Relaxed structures: Fd-3m TiW(110) [bcc (110)] on F-43m InSb(110)

1 cell of TiW(110) on 1 of InSb(110), with [1-10] along [1-10]; the film is strained by +2.9% and +2.9% in the plane and −3.3% along its normal. The learned potential PET-MAD placed the film on the substrate, for up to three pairs of terminations. DFT then relaxed up to 6 Å on each side of the interface, with the rest of the substrate held and the rest of the film rigid, and the same atoms of each slab alone.

The strained slab of Fd-3m TiW(110) [bcc (110)] alone (12 Ti and 12 W atoms), relaxed in r2SCAN+rVV10:
24
Lattice="4.6157 0 0 0 6.5275 0 0 0 24" pbc="T T F"
Ti 4.602 1.722 6.593
Ti 2.294 6.478 6.592
W 2.293 3.342 6.754
W 4.602 4.857 6.755
W 4.602 0.013 8.718
W 2.294 1.659 8.717
Ti 4.601 3.298 8.781
Ti 2.294 4.902 8.78
Ti 2.294 0.038 10.908
Ti 4.602 1.635 10.908
W 2.294 3.259 10.939
W 4.602 4.943 10.939
W 4.601 0.014 13.079
W 2.296 1.66 13.077
Ti 4.603 3.287 13.078
Ti 2.293 4.914 13.078
Ti 2.295 0.034 15.243
Ti 4.601 1.637 15.245
W 2.295 3.279 15.286
W 4.602 4.919 15.286
W 4.602 0.035 17.285
W 2.3 1.63 17.282
Ti 4.604 3.251 17.436
Ti 2.3 4.95 17.434
